Relaxed surfaces of CaMgSeS (R3m)

Miller indices refer to the conventional cell with roughly a = 3.9 Å, c = 19.3 Å. A slab's termination, or an adsorbate's site, needn't be the most stable one. Unless it was free, the lattice is the bulk crystal's, which may come from another functional.

A (10-14) slab (6 Ca, 6 Mg, 6 S and 6 Se atoms), relaxed in r2SCAN+rVV10 with the first 8 atoms held:
24
Lattice="3.9305 0 0 0 7.8628 0 0 0 29.0682" pbc="T T F"
Se 0 0.175 13.069
Mg 1.965 2.07 13.119
S 0 3.894 13.219
Ca 1.965 5.906 13.186
Se 1.965 2.14 15.849
Mg 0 4.035 15.898
Ca 0 0.008 15.966
S 1.965 5.858 15.999
Se 0 4.126 7.396
Ca 1.965 1.96 7.608
S 0 7.818 7.654
Mg 1.965 6.014 7.761
Mg 0 0.124 10.294
S 1.965 1.931 10.411
Ca 0 3.933 10.362
Se 1.965 6.065 10.351
Ca 1.965 1.989 18.745
Se 0 4.119 18.661
S 0 7.817 18.747
Mg 1.965 5.999 18.761
Mg 0 0.102 21.275
S 1.965 1.892 21.547
Ca 0 3.942 21.525
Se 1.965 6.099 21.562

A (11-20) slab (7 Ca, 7 Mg, 7 S and 7 Se atoms), relaxed in r2SCAN+rVV10:
28
Lattice="6.8099 0 0 -2.2686 6.4187 0 0 0 26.8115" pbc="T T F"
Se 0.285 4.771 7.321
Ca 6.763 0.048 7.496
S 4.423 1.669 7.544
Mg 2.408 3.216 7.916
Mg 1.232 6.414 9.226
Ca -1.09 3.247 9.372
S 3.413 4.868 9.45
Se 1.275 1.567 9.475
S 4.489 1.641 11.447
Se 0.244 4.897 11.405
Ca 6.786 0.006 11.474
Mg 2.409 3.234 11.509
Mg 3.537 0.08 13.406
Se 1.324 1.662 13.406
Ca -1.102 3.242 13.406
S 3.361 4.804 13.406
Ca 6.786 0.006 15.337
Mg 2.409 3.234 15.303
S 4.489 1.641 15.365
Se 0.244 4.897 15.406
Se 1.275 1.567 17.337
Ca -1.09 3.247 17.44
S 3.413 4.868 17.362
Mg 1.232 6.414 17.585
Mg 2.408 3.216 18.896
Ca 6.763 0.048 19.315
S 4.423 1.669 19.267
Se 0.285 4.771 19.491

A (10-17) slab (14 Ca, 14 Mg, 14 S and 14 Se atoms), relaxed in r2SCAN+rVV10 with the first 26 atoms held:
56
Lattice="7.861 0 0 -1.9652 10.2131 0 0 0 29.9995" pbc="T T F"
Mg 1.965 1.216 11.79
Mg 5.896 1.216 11.79
Se 1.965 9.591 12.258
Se 5.896 9.591 12.258
Ca 0 7.572 12.951
Ca 3.93 7.572 12.951
S 1.965 5.645 13.531
S 5.896 5.645 13.531
Mg 0 3.863 13.93
Mg 3.93 3.863 13.93
Se 1.965 2.025 14.398
Se 5.896 2.025 14.398
Ca 0 0.006 15.091
Ca 3.93 0.006 15.091
S 0 8.292 15.67
S 3.93 8.292 15.67
Mg 1.965 6.51 16.07
Mg 5.896 6.51 16.07
Se 0 4.672 16.538
Se 3.93 4.672 16.538
Ca 1.965 2.653 17.231
Ca 5.896 2.653 17.231
S 0 0.726 17.81
S 3.93 0.726 17.81
Mg 0 9.157 18.21
Mg 3.93 9.157 18.21
Se 5.864 4.049 7.879
Se 2 4.064 7.876
Mg -0.004 5.429 7.927
Ca 0.014 2.137 8.683
Ca 3.919 2.173 8.669
S 5.887 0.304 9.245
S 1.975 0.258 9.256
Mg 2.036 8.883 9.802
Mg 5.822 8.881 9.803
Se -0.003 6.993 9.937
Se 3.931 7.003 10.075
Ca 2.025 4.912 10.7
Ca 5.834 4.907 10.697
S 0.002 3.012 11.387
S 3.928 2.975 11.388
Se 1.962 7.322 18.674
Se 5.897 7.361 18.696
Ca -0.077 5.298 19.424
Ca 4.005 5.303 19.426
S 5.891 3.267 19.911
S 1.965 3.351 20.083
Mg -0.074 1.508 20.194
Mg 4.01 1.491 20.199
Se -0.027 10.122 20.941
Se 3.959 10.051 20.964
Ca 5.904 7.967 21.538
Ca 1.947 8.107 21.456
Mg 1.966 4.847 22.032
S 0.051 6.183 22.069
S 3.87 6.195 22.066

A (21-34) slab (9 Ca, 9 Mg, 9 S and 9 Se atoms), relaxed in r2SCAN+rVV10 with the first 12 atoms held:
36
Lattice="6.8099 0 0 2.2686 10.1486 0 0 0 25.0308" pbc="T T F"
Se 3.605 7.567 11.239
S 5.63 2.547 11.306
Mg 4.659 5.048 11.261
Ca 2.278 10.147 11.291
Se 2.47 0.97 12.482
Ca 1.143 3.55 12.534
S 6.764 6.099 12.549
Mg 5.793 8.6 12.504
Mg 4.659 2.003 13.747
Se 3.605 4.522 13.725
Ca 2.278 7.102 13.777
S 7.898 9.651 13.792
Se 2.6 7.012 7.359
S 4.561 2.169 7.566
Ca 8.048 9.716 7.559
Mg 3.75 4.613 7.889
Se 1.329 0.446 8.676
Ca 6.781 3.036 8.823
S 5.69 5.613 8.915
Mg 4.505 7.993 8.888
Mg 3.538 1.494 9.852
Ca 7.984 6.613 9.931
S 6.755 9.147 9.919
Se 2.42 3.991 10.004
Ca 1.121 0.49 15.088
S 6.8 3.077 15.056
Se 4.756 8.058 15.109
Mg 5.791 5.542 15.205
Mg 7.05 9.165 16.086
Se 3.477 1.42 16.235
Ca 2.376 4.087 16.265
S 7.935 6.632 16.254
Mg 5.581 2.386 17.126
S 6.595 0.006 17.49
Ca 3.287 7.595 17.495
Se 4.73 4.925 17.644
